Relaxed structures: P42/nmc Nb4O5(100) on Fm-3m Rh(111)

2 cells of Nb4O5(100) on 10 of Rh(111), with [001] along [1-21]; the film is strained by +0.9% and −3.2% in the plane and +1.3% along its normal. The learned potential PET-MAD placed the film on the substrate, for up to three pairs of terminations. DFT then relaxed up to 6 Å on each side of the interface, with the rest of the substrate held and the rest of the film rigid, and the same atoms of each slab alone.

The interface (32 Nb, 40 O and 60 Rh atoms), relaxed in r2SCAN+rVV10:
132
Lattice="0 4.6473 0 -13.4156 0 0 0 0 38.4" pbc="T T F"
Rh -12.072 0.774 6.708
Rh -9.389 0.774 6.708
Rh -6.706 0.774 6.708
Rh -4.022 0.774 6.708
Rh -1.339 0.774 6.708
Rh -13.413 3.098 6.708
Rh -10.73 3.098 6.708
Rh -8.047 3.098 6.708
Rh -5.364 3.098 6.708
Rh -2.681 3.098 6.708
Rh -10.732 1.547 8.847
Rh -8.049 1.547 8.847
Rh -5.366 1.547 8.847
Rh -2.682 1.547 8.847
Rh 0.001 1.547 8.847
Rh -12.073 3.871 8.847
Rh -9.39 3.871 8.847
Rh -6.707 3.871 8.847
Rh -4.024 3.871 8.847
Rh -1.341 3.871 8.847
Rh -13.41 0.005 11.01
Rh -10.727 0.005 11.01
Rh -8.044 0.005 11.01
Rh -5.36 0.005 11.01
Rh -2.677 0.005 11.01
Rh -12.068 2.328 11.01
Rh -9.385 2.328 11.01
Rh -6.702 2.328 11.01
Rh -4.019 2.328 11.01
Rh -1.336 2.328 11.01
Rh -12.076 0.773 13.236
Rh -9.397 0.764 13.2
Rh -6.699 0.771 13.183
Rh -4.003 0.765 13.203
Rh -1.326 0.772 13.238
Rh -13.409 3.1 13.236
Rh -10.742 3.082 13.195
Rh -8.052 3.087 13.155
Rh -5.349 3.087 13.158
Rh -2.66 3.081 13.199
Rh -8.029 1.562 15.341
Rh -5.368 1.56 15.349
Rh -9.381 3.826 15.32
Rh -6.699 3.809 15.277
Rh -4.016 3.829 15.326
Rh -10.739 1.552 15.449
Rh -12.051 3.838 15.387
Rh -1.345 3.84 15.392
Rh -13.406 1.553 15.488
Rh -2.658 1.551 15.458
Rh -7.994 4.604 17.378
Rh -5.409 4.59 17.387
Rh -10.67 4.589 17.507
Rh -2.712 4.584 17.519
Rh -9.259 2.288 17.623
Rh -4.125 2.278 17.634
Rh -13.395 4.583 17.565
Rh -12.066 2.213 17.989
Rh -1.308 2.21 17.983
Rh -6.68 2.05 18.693
Nb -11.906 4.35 19.684
Nb -8.181 4.282 19.705
Nb -5.132 4.28 19.706
Nb -1.425 4.348 19.685
O -9.982 0.324 20.12
O -3.337 0.333 20.121
Nb -13.368 2.005 20.91
Nb -6.66 2.004 21.146
O -11.478 2.935 21.161
O -8.572 2.925 21.205
O -4.746 2.922 21.2
O -1.842 2.935 21.165
O -11.977 0.644 21.671
O -8.057 0.637 21.714
O -5.261 0.636 21.713
O -1.344 0.643 21.673
Nb -10.038 1.578 21.734
Nb -3.28 1.579 21.739
O -13.367 2.867 23.018
O -6.659 2.936 23.055
Nb -11.435 3.887 23.083
Nb -8.649 3.892 23.11
Nb -4.67 3.892 23.109
Nb -1.883 3.887 23.085
O -11.944 0.61 24.537
O -8.096 0.618 24.537
O -5.223 0.615 24.538
O -1.375 0.612 24.536
Nb -10.023 1.553 24.472
Nb -3.296 1.554 24.474
O -11.438 2.933 25.023
O -8.585 2.933 25.026
O -4.731 2.933 25.023
O -1.877 2.933 25.026
Nb -13.364 1.996 25.082
Nb -6.656 1.996 25.082
O -10.017 0.612 26.457
O -3.31 0.612 26.457
Nb -11.995 4.316 26.457
Nb -8.042 4.329 26.456
Nb -5.287 4.316 26.457
Nb -1.334 4.329 26.456
Nb -13.369 1.976 27.766
Nb -6.661 1.976 27.766
O -11.458 2.944 27.901
O -8.573 2.946 27.9
O -4.75 2.944 27.901
O -1.865 2.946 27.9
O -11.926 0.616 28.375
O -8.111 0.62 28.374
O -5.218 0.616 28.375
O -1.403 0.62 28.374
Nb -10.016 1.575 28.461
Nb -3.308 1.575 28.461
O -13.368 2.962 29.748
O -6.661 2.962 29.748
Nb -11.375 3.91 29.851
Nb -8.653 3.91 29.851
Nb -4.667 3.91 29.851
Nb -1.946 3.91 29.851
Nb -10.011 1.603 31.106
Nb -3.303 1.603 31.106
O -11.995 0.611 31.19
O -8.027 0.609 31.188
O -5.287 0.611 31.19
O -1.319 0.609 31.188
Nb -13.367 2.027 31.411
Nb -6.659 2.027 31.411
O -11.569 2.878 31.729
O -8.458 2.875 31.727
O -4.862 2.878 31.729
O -1.751 2.875 31.727

The strained slab of P42/nmc Nb4O5(100) alone (32 Nb and 40 O atoms), relaxed in r2SCAN+rVV10:
72
Lattice="0 4.6473 0 -13.4156 0 0 0 0 26.88" pbc="T T F"
O -9.99 4.24 6.919
O -3.258 4.245 6.92
Nb -11.563 4.305 8.063
Nb -8.419 4.309 8.059
Nb -4.818 4.311 8.069
Nb -1.678 4.306 8.06
Nb -13.339 1.821 9.176
Nb -6.637 1.825 9.178
O -11.442 2.795 9.362
O -8.531 2.802 9.369
O -4.735 2.791 9.352
O -1.816 2.8 9.369
O -11.926 0.487 9.912
O -8.042 0.486 9.912
O -5.217 0.49 9.909
O -1.332 0.486 9.914
Nb -9.984 1.38 9.937
Nb -3.272 1.381 9.938
O -13.337 2.728 11.215
O -6.629 2.721 11.203
Nb -11.367 3.703 11.299
Nb -8.604 3.702 11.301
Nb -4.656 3.704 11.295
Nb -1.891 3.7 11.302
O -11.902 0.438 12.712
O -8.067 0.44 12.711
O -5.194 0.436 12.71
O -1.36 0.44 12.711
Nb -9.984 1.365 12.654
Nb -3.277 1.365 12.653
O -11.409 2.753 13.202
O -8.556 2.752 13.204
O -4.702 2.753 13.202
O -1.848 2.752 13.204
Nb -13.335 1.815 13.261
Nb -6.627 1.815 13.261
O -9.989 0.431 14.635
O -3.281 0.431 14.635
Nb -11.966 4.135 14.636
Nb -8.013 4.148 14.634
Nb -5.258 4.135 14.636
Nb -1.305 4.148 14.634
Nb -13.34 1.795 15.945
Nb -6.633 1.795 15.945
O -11.429 2.763 16.079
O -8.544 2.765 16.078
O -4.721 2.763 16.079
O -1.836 2.765 16.078
O -11.897 0.435 16.553
O -8.082 0.439 16.553
O -5.189 0.435 16.553
O -1.374 0.439 16.553
Nb -9.987 1.394 16.64
Nb -3.279 1.394 16.64
O -13.339 2.782 17.927
O -6.632 2.782 17.927
Nb -11.346 3.73 18.03
Nb -8.624 3.73 18.029
Nb -4.638 3.73 18.03
Nb -1.917 3.73 18.029
Nb -9.982 1.423 19.285
Nb -3.274 1.423 19.285
O -11.966 0.431 19.369
O -7.998 0.428 19.367
O -5.258 0.431 19.369
O -1.29 0.428 19.367
Nb -13.338 1.847 19.59
Nb -6.63 1.847 19.59
O -11.54 2.697 19.907
O -8.43 2.694 19.906
O -4.833 2.697 19.907
O -1.722 2.694 19.906
